Relaxed structures: amorphous Ta51Hf19Si16Sr14 oxide

A learned potential made each cell by melting and quenching, and DFT then relaxed it at 0 K.

A cell of the glass, with its volume free (Hf6O67Si5Sr5Ta16), relaxed in r2SCAN+rVV10:
99
Lattice="11.2482 0 0 0 11.2482 0 0 0 11.2482" pbc="T T T"
O 4.296 5.083 0.027
O 3.326 7.674 0.052
Ta 1.656 1.741 0.175
O 0.007 2.614 0.209
O 4.689 10.069 0.531
Ta 7.271 2.391 0.586
O 5.637 7.356 0.974
O 1.55 0.171 1.115
Hf 4.34 3.216 1.059
O 8.88 3.376 1.101
O 9.421 11.099 1.122
O 5.266 1.571 1.346
Ta 4.046 6.339 1.445
O 2.387 2.77 1.605
Hf 5.959 10.988 1.707
O 6.506 3.758 1.868
O 7.188 9.301 1.852
O 2.212 6.44 1.955
O 7.519 1.221 2.198
O 2.001 9.074 2.285
O 4.02 4.604 2.526
O 7.876 6.277 2.554
Ta 6.708 7.659 2.713
Ta 9.224 0.662 2.905
Si 1.595 7.639 2.865
Hf 8.224 4.225 2.962
O 0.002 7.437 3.023
Ta 1.491 10.81 3.04
O 11.177 0.646 3.19
O 10.074 5.067 3.218
O 4.995 6.663 3.24
O 9.295 2.481 3.512
Sr 0.532 3.167 3.5
O 2.75 0.648 3.688
O 5.678 10.977 3.695
Si 10.532 6.379 4.028
O 2.36 7.342 4.276
O 8.592 10.855 4.289
Ta 4.31 4.88 4.447
O 6.806 8.316 4.462
O 1.048 9.793 4.66
O 2.517 4.504 4.759
O 7.573 4.507 4.869
O 5.034 3.366 5.04
O 0.396 5.738 5.037
O 9.544 7.24 4.976
Ta 6.617 10.232 5.197
Sr 4.247 1.038 5.508
O 10.963 2.293 5.784
Ta 2.054 6.291 5.827
O 4.034 6.122 5.992
O 5.018 9.814 6.004
Si 0.907 9.391 6.221
O 6.843 0.478 6.296
O 10.578 9.359 6.598
Sr 9.4 0.441 6.674
Ta 8.06 4.439 6.687
O 1.506 7.912 6.656
Ta 9.085 7.899 6.715
O 7.844 9.26 6.688
O 9.909 4.764 6.835
O 7.78 6.537 6.917
O 1.811 10.468 7.047
O 8.162 2.66 7.055
Sr 5.559 7.776 7.13
O 1.941 2.613 7.228
Ta 0.068 3.408 7.152
O 1.336 5.128 7.4
O 4.12 0.985 8.135
O 6.913 4.571 8.336
O 4.271 3.968 8.413
O 9.82 7.503 8.477
Sr 6.744 1.266 8.617
Ta 3.043 2.465 8.73
O 10.588 2.712 8.671
Hf 2.808 10.535 8.72
O 4.353 9.307 8.86
Si 1.381 5.268 9.054
O 9.021 11.057 9.217
O 2.207 6.621 9.288
O 5.451 6.709 9.438
O 1.832 0.969 9.539
Ta 5.509 4.839 9.506
O 11.096 5.288 9.574
O 1.923 3.886 9.652
O 1.768 9.253 9.804
O 8.265 2.55 10.129
O 7.01 9.294 10.105
Ta 10.059 7.025 10.283
Si 1.945 7.79 10.43
Hf 9.849 3.664 10.476
Hf 5.222 8.631 10.542
O 5.907 3.279 10.646
O 3.497 2.259 10.682
O 9.001 5.586 10.806
Ta 8.509 10.316 10.783
O 9.367 8.571 11.044
O 7.063 0.45 11.147
O 0.542 7.333 11.11

A cell of the glass, with its volume free (Hf6O66Si5Sr4Ta16), relaxed in r2SCAN+rVV10:
97
Lattice="11.1427 0 0 0 11.1427 0 0 0 11.1427" pbc="T T T"
Ta 6.857 1.321 0.023
O 4.885 0.861 0.106
O 6.497 3.232 0.306
O 4.545 5.362 0.275
O 9.745 7.065 0.326
O 3.876 8.35 0.474
O 11.119 0.879 0.684
Ta 3.262 2.014 0.696
Ta 10.893 2.829 0.92
Ta 7.989 7.288 0.956
O 1.599 9.947 1.046
O 1.01 7.138 1.234
O 1.614 2.732 1.303
Ta 5.653 4.484 1.421
O 7.178 5.654 1.476
O 11.075 4.623 1.646
O 7.171 0.667 1.773
O 4.344 3.026 1.81
Hf 3.493 9.667 1.867
O 9.727 2.459 2.343
O 3.113 0.652 2.415
O 8.22 8.497 2.37
Sr 10.847 8.876 2.373
Ta 1.124 5.778 2.59
O 3.108 5.777 2.599
O 5.298 10.251 2.551
Si 6.407 0.114 3.13
O 5.389 4.643 3.413
O 2.97 8.714 3.443
O 7.473 3.089 3.545
Si 9.081 2.879 3.737
O 0.298 6.885 3.768
O 5.652 1.412 3.87
O 8.282 6.536 4.14
Ta 3.572 1.044 4.227
O 1.685 4.535 4.215
O 7.416 10.589 4.24
O 9.674 4.282 4.287
Ta 3.508 4.933 4.262
O 5.915 8.244 4.333
Ta 7.782 8.381 4.378
O 9.647 9.37 4.387
O 3.936 2.91 4.699
O 9.352 1.676 4.759
Ta 6.083 3.288 4.864
O 1.946 0.82 5.119
Si 8.75 5.333 5.117
Hf 4.098 8.694 5.117
O 4.292 10.714 5.11
O 3.306 6.573 5.293
Hf 9.271 10.997 5.387
O 7.445 4.514 5.695
O 4.909 4.761 5.859
Sr 0.884 6.844 6.179
O 8.004 8.233 6.236
O 2.34 9.214 6.268
O 6.51 2.176 6.41
O 9.623 5.912 6.351
O 10.965 11.09 6.514
Ta 1.735 10.883 6.819
O 4.866 7.85 6.855
O 10.588 8.521 7.13
Ta 4.24 6.09 7.188
O 8.448 10.941 7.234
O 3.007 0.902 7.632
O 2.518 5.693 7.747
O 5.598 10.93 7.727
Ta 9.073 7.277 7.754
Ta 7.006 0.968 7.888
Sr 7.105 4.209 8.277
O 7.503 6.469 8.328
Hf 10.156 10.028 8.338
O 8.595 2.307 8.423
O 4.869 4.808 8.461
O 1.143 10.426 8.615
Sr 6.296 8.685 8.731
O 10.501 6.588 8.932
O 8.69 8.797 8.851
O 5.868 1.971 9.134
Hf 4.211 0.556 9.152
O 4.138 7.053 9.292
O 10.41 0.662 9.4
O 4.042 9.719 9.428
Si 9.598 2.031 9.656
O 7.344 0.105 9.792
Hf 3.34 5.064 9.806
O 1.863 8.196 9.858
Si 3.47 8.329 10.059
O 10.682 3.168 10.161
O 3.382 3.095 10.292
O 1.482 5.57 10.364
O 10.797 9.271 10.369
O 2.493 0.656 10.461
Ta 0.382 7.105 10.465
Ta 0.825 10.789 10.673
O 8.724 2.006 11.04
O 6.885 8.077 10.971

A cell of the glass, with its volume free (Hf6O66Si5Sr4Ta16), relaxed in r2SCAN+rVV10:
97
Lattice="11.3017 0 0 0 11.3017 0 0 0 11.3017" pbc="T T T"
O 5.773 6.834 0.037
Ta 7.118 5.51 0.071
O 9.962 0.42 0.173
O 8.002 2.24 0.295
Hf 0.877 11.26 0.307
Ta 6.527 1.097 0.485
O 11.173 7.149 0.601
O 4.601 9.614 0.731
O 8.749 9.007 0.831
Hf 6.476 8.86 0.922
O 5.516 4.472 0.956
O 2.179 8.637 1.055
Ta 10.036 2.404 1.186
O 0.468 1.78 1.436
O 7.095 10.818 1.359
Si 3.249 9.766 1.62
O 2.513 11.195 1.566
Ta 1.436 6.688 1.733
O 7.861 5.381 1.757
Ta 9.39 10.651 1.91
O 5.775 1.865 1.981
O 3.409 6.46 1.961
O 11.173 10.522 2.13
O 10.069 3.909 2.25
O 0.984 5.087 2.54
O 9.164 1.193 2.555
O 6.292 7.834 2.561
Ta 5.396 3.658 2.732
O 0.808 7.845 3.059
O 3.711 9.423 3.144
O 3.765 3.251 3.328
Sr 2 1.666 3.407
O 5.504 5.496 3.54
Hf 4.603 7.244 3.472
O 8.849 9.881 3.546
O 6.952 3.541 3.831
Hf 7.66 5.679 3.769
O 8.947 7.242 3.779
Ta 10.962 4.559 3.96
Si 9.165 8.627 4.55
O 0.151 2.94 4.568
O 9.18 4.618 4.632
O 2.948 7.415 4.703
Sr 8.527 2.214 4.865
O 5.258 8.615 4.876
O 3.501 0.557 5.046
O 0.398 5.986 5.037
Ta 1.087 7.794 4.957
Ta 3.69 9.87 5.136
O 10.662 8.751 5.174
O 1.824 9.753 5.181
O 6.951 6.573 5.468
O 8.29 8.992 5.878
O 5.257 10.738 6.166
O 3.734 3.058 6.336
Ta 4.577 1.369 6.545
Hf 6.426 8.931 6.482
O 6.369 2.126 6.644
Si 6.751 6.035 6.96
O 1.243 7.929 6.953
O 3.753 8.86 6.958
O 5.597 4.858 7.053
O 3.071 6.121 7.082
O 7.914 4.99 7.469
Si 2.748 7.663 7.486
Sr 10.664 9.485 7.562
Ta 3.743 4.481 7.762
O 6.384 7.375 7.78
O 6.912 10.227 7.947
O 3.787 0.888 8.16
Ta 6.849 3.499 8.161
O 8.342 2.355 8.398
O 10.415 0.414 8.649
O 5.037 3.082 8.74
O 2.475 3.406 8.666
O 2.784 7.909 9.087
O 8.973 9.156 9.336
Sr 4.329 10.055 9.317
O 4.223 5.461 9.362
O 11.216 7.738 9.359
Si 7.576 9.984 9.37
Ta 9.346 1.379 9.718
Ta 3.384 2.226 9.91
O 7.056 4.269 9.937
O 7.744 0.178 10.054
O 6.488 9.198 10.24
O 2.095 10.058 10.248
O 1.909 1.286 10.429
Ta 1.442 8.278 10.456
O 10.276 2.813 10.591
O 4.99 1.125 10.653
O 8.531 6.64 10.693
Ta 9.831 8.028 10.774
O 11.188 9.521 11.026
O 2.111 6.435 11.108
O 3.363 3.576 11.214
Hf 3.942 5.504 11.27

A cell of the glass, with its volume free (Hf6O67Si5Sr5Ta16), relaxed in r2SCAN+rVV10:
99
Lattice="11.079 0 0 0 11.079 0 0 0 11.079" pbc="T T T"
Ta 0.354 0.404 0.229
O 1.786 7.542 0.164
O 2.454 0.71 0.318
O 5.031 9.368 0.251
O 7.016 10.873 0.476
O 5.751 4.617 0.583
O 9.007 5.744 0.99
O 4.691 6.965 0.988
O 3.871 2.776 1.171
O 11.029 1.981 1.314
Hf 9.862 3.967 1.311
O 2.119 5.205 1.404
Si 3.29 1.336 1.603
O 0.539 10.231 1.646
Si 5.294 5.61 1.759
O 7.479 8.545 1.914
Ta 6.237 9.881 1.931
Sr 2.727 8.823 1.964
O 4.302 0.162 2.123
O 8.524 2.703 2.083
Hf 8.623 6.971 2.513
O 6.633 5.878 2.65
O 10.329 7.901 2.555
O 2.109 1.545 2.725
O 4.245 5.013 2.855
O 0.493 3.912 2.982
Ta 2.265 4.97 3.208
O 6.776 0.079 3.278
O 9.975 0.601 3.284
Ta 0.339 1.975 3.313
O 5.006 9.157 3.294
Hf 10.632 9.62 3.378
O 9.149 5.046 3.47
Hf 8.08 1.696 3.65
O 2.138 6.713 3.852
O 6.729 3.331 4.164
O 4.84 1.584 4.353
Ta 4.797 10.781 4.412
O 9.754 2.725 4.518
O 2.884 3.684 4.506
O 7.904 7.052 4.485
O 1.098 9.174 4.537
O 8.973 9.546 4.457
Ta 7.107 5.41 4.573
O 2.972 10.677 4.647
Ta 4.755 3.407 4.832
Si 9.662 4.312 4.851
O 0.945 1.325 4.981
O 5.401 5.334 5.284
O 10.989 4.837 5.528
O 7.973 0.833 5.739
O 8.35 4.538 5.83
Hf 2.09 7.587 5.757
Ta 1.465 10.836 5.909
O 5.136 10.315 6.174
Ta 8.781 10.271 6.158
O 10.734 10.431 6.279
O 2.256 5.697 6.507
O 4.004 7.683 6.459
O 4.906 3.131 6.594
O 0.307 7.337 6.672
O 7.689 8.838 6.673
O 2.237 9.363 7.069
Ta 0.508 5.456 7.283
O 2.032 0.867 7.371
Sr 7.27 2.736 7.357
Sr 4.423 5.492 7.691
Hf 4.253 9.18 7.702
O 6.764 6.383 7.782
O 1.118 3.841 8.185
O 9.855 4.766 8.213
O 9.171 10.312 8.201
O 9.572 1.904 8.39
Ta 7.423 7.965 8.381
O 6.125 9.522 8.7
Sr 0.084 8.632 8.781
O 1.016 6.381 8.974
Si 8.987 0.554 9.107
O 7.362 0.821 9.102
O 9.033 7.53 9.087
O 4.004 10.855 9.097
Ta 2.416 0.946 9.205
O 5.918 3.821 9.167
Ta 10.652 3.366 9.281
O 4.152 7.809 9.338
O 3.307 2.556 9.35
O 1.146 10.524 9.788
O 0.741 1.877 9.879
Sr 7.807 5.296 9.984
Ta 5.897 11.011 10.038
O 3.479 5.059 10.099
O 6.597 7.45 10.264
Ta 4.648 3.447 10.49
O 9.672 0.23 10.555
O 5.314 1.584 10.551
O 9.192 3.364 10.599
Ta 1.802 5.826 10.638
Si 5.089 7.823 10.675
O 0.284 4.535 10.825

A cell of the glass, with its volume free (Hf6O66Si5Sr4Ta16), relaxed in r2SCAN+rVV10:
97
Lattice="11.0715 0 0 0 11.0715 0 0 0 11.0715" pbc="T T T"
O 0.394 5.596 0.043
O 5.643 5.727 0.228
O 8.208 6.376 0.242
O 2.494 6.95 0.402
O 0.784 2.978 0.514
O 9.479 3.932 0.783
O 5.433 2.415 0.858
O 4.275 10.514 0.85
O 10.274 7.613 1.112
Ta 5.608 9.442 1.321
O 6.846 0.079 1.398
O 2.971 1.796 1.393
Ta 8.802 10.677 1.394
Ta 0.963 6.987 1.478
O 7.812 8.972 1.482
O 0.748 0.226 1.596
O 4.655 7.795 1.684
O 7.323 3.742 1.818
Si 5.301 6.332 1.769
O 8.839 1.488 1.934
Ta 4.101 3.32 1.858
Ta 1.2 2.034 2.048
Hf 8.516 7.204 2.121
O 4.313 5.187 2.338
O 1.256 8.688 2.277
Hf 6.682 1.851 2.431
O 6.697 6.458 2.544
Ta 9.157 3.542 2.677
O 9.885 10.112 2.849
O 1.171 5.852 2.926
O 10.978 3.209 3.108
O 2.421 3.406 3.069
Ta 0.712 10.223 3.238
O 9.23 5.346 3.259
O 5.884 9.388 3.326
O 5.023 2.64 3.389
O 1.196 0.991 3.844
O 9.124 7.737 3.972
O 8.023 2.725 4.072
O 6.771 0.622 4.163
O 2.327 9.706 4.275
Ta 1.561 4.601 4.38
Ta 6.325 9.848 5.019
Ta 9.521 6.286 5.119
O 9.986 1.626 5.237
O 3.039 5.245 5.174
O 8.339 10.169 5.203
O 0.118 5.481 5.318
O 0.011 10.251 5.337
Ta 8.145 1.266 5.516
O 1.468 3.091 5.668
O 4.518 9.728 5.687
Si 2.944 10.13 5.685
Ta 0.748 1.355 5.828
Sr 4.239 2.897 5.851
O 6.741 8.097 5.888
O 2.666 0.618 6.047
O 8.355 5.147 5.963
O 6.45 0.2 6.508
Sr 4.304 6.793 6.495
O 9.859 7.642 6.477
Ta 9.706 9.558 6.479
O 5.565 4.773 6.668
O 7.46 2.492 6.881
O 2.303 9.214 6.9
O 9.007 0.295 7.177
Hf 7.224 4.556 7.533
Si 7.08 7.976 7.505
O 0.34 1.092 7.576
O 8.182 9.055 7.938
O 7.48 6.532 8.077
O 5.575 8.298 8.078
Ta 6.454 1.046 8.225
O 10.743 9.629 8.17
O 5.023 2.183 8.281
Ta 1.665 9.284 8.705
Hf 9.912 0.439 9.015
O 0.981 4.405 8.958
O 3.958 5.846 9.021
O 1.065 7.507 9.135
O 5.357 10.75 9.062
Si 5.068 9.173 9.349
O 7.902 1.181 9.391
O 8.977 4.486 9.389
O 3.465 8.964 9.374
O 6.213 4.3 9.459
O 10.425 2.136 9.725
Sr 9.519 7.567 9.658
O 1.457 10.798 9.675
Hf 2.035 5.88 9.848
Si 4.82 4.948 10.076
Sr 3.503 1.114 10.236
Ta 10.706 3.889 10.21
O 5.979 8.752 10.601
O 9.537 10.438 10.769
O 3.651 4.099 10.856
Hf 7.65 4.598 11.02

A cell of the glass, with its volume free (Hf6O66Si5Sr4Ta16), relaxed in r2SCAN+rVV10:
97
Lattice="11.2174 0 0 0 11.2174 0 0 0 11.2174" pbc="T T T"
O 7.771 1.696 0.028
Hf 0.241 10.85 0.129
Ta 0.378 4.559 0.194
Ta 5.825 1.912 0.317
O 5.709 3.745 0.445
O 6.578 6.34 0.504
O 9.918 9.587 0.502
O 0.26 6.397 0.644
O 1.943 3.597 0.718
O 3.964 1.363 0.884
O 7.396 9.059 0.884
O 1.045 9.173 0.974
O 9.071 7.028 1.089
Si 7.516 7.419 1.181
O 1.021 1.048 1.275
Ta 10.74 8.022 1.538
O 3.483 7.529 1.748
Ta 2.504 2.062 1.754
O 10.766 3.97 1.835
O 8.307 11.116 1.819
Sr 4.725 5.521 2.096
O 6.332 1.838 2.236
O 6.889 7.636 2.687
Ta 7.605 9.472 2.928
O 3.106 3.688 3.047
O 0.71 7.66 3.029
O 9.59 8.767 3.008
Ta 7.744 1.204 3.335
O 9.119 2.507 3.257
Si 10.371 3.546 3.336
Ta 2.588 8.038 3.266
O 6.273 10.659 3.311
O 2.581 1.313 3.544
O 3.213 9.703 3.528
O 0.417 2.858 4.105
O 9.904 4.925 4.105
O 3.328 6.421 4.191
O 8.756 10.912 4.158
Ta 2.335 2.963 4.586
Sr 4.549 0.179 4.824
O 7.121 6.084 4.806
O 7.662 8.736 4.822
O 0.464 10.095 4.924
O 6.984 1.52 4.984
Hf 9.849 9.418 4.978
Ta 8.765 5.364 5.549
Si 6.835 7.526 5.538
O 2.172 8.169 5.477
O 1.78 4.566 5.553
O 10.244 7.51 5.705
O 8.245 3.703 5.835
O 3.59 2.481 5.908
Ta 2.514 6.266 5.94
O 5.344 7.934 5.947
Si 1.594 9.621 5.964
O 2.77 10.698 6.289
Hf 7.412 2.048 6.889
O 7.782 7.214 6.874
O 9.172 9.973 6.853
O 5.612 0.944 7.082
O 6.038 3.397 7.139
O 9.956 5.408 7.094
O 3.877 6.045 7.139
O 1.045 6.523 7.224
Si 10.681 6.896 7.164
O 1.008 9.523 7.479
O 0.863 1.244 7.816
Sr 0.336 3.615 7.843
O 9.304 2.522 7.864
Ta 4.399 2.714 7.857
O 6.51 9.434 7.923
Hf 4.902 7.982 7.973
Ta 8.388 8.802 8.003
O 2.753 3.703 8.103
Ta 1.996 11.135 8.166
O 9.984 7.699 8.378
O 3.571 0.975 8.46
O 7.612 0.999 8.749
Hf 5.582 11.177 8.821
O 4.174 9.7 8.857
O 4.813 4.344 8.964
O 3.175 7.342 9.02
O 6.054 6.861 9.057
Ta 3.165 5.445 9.235
O 5.329 1.974 9.64
Ta 8.863 2.394 9.675
O 7.768 3.944 9.733
O 8.389 9.536 9.708
O 1.357 5.079 9.793
O 1.617 10.626 9.984
Hf 6.205 5.154 10.14
O 10.463 3.453 10.295
O 9.826 0.63 10.482
O 4.004 5.631 10.872
Sr 3.15 8.76 10.948
O 6.219 11.037 10.851
Ta 8.194 10.8 11.126
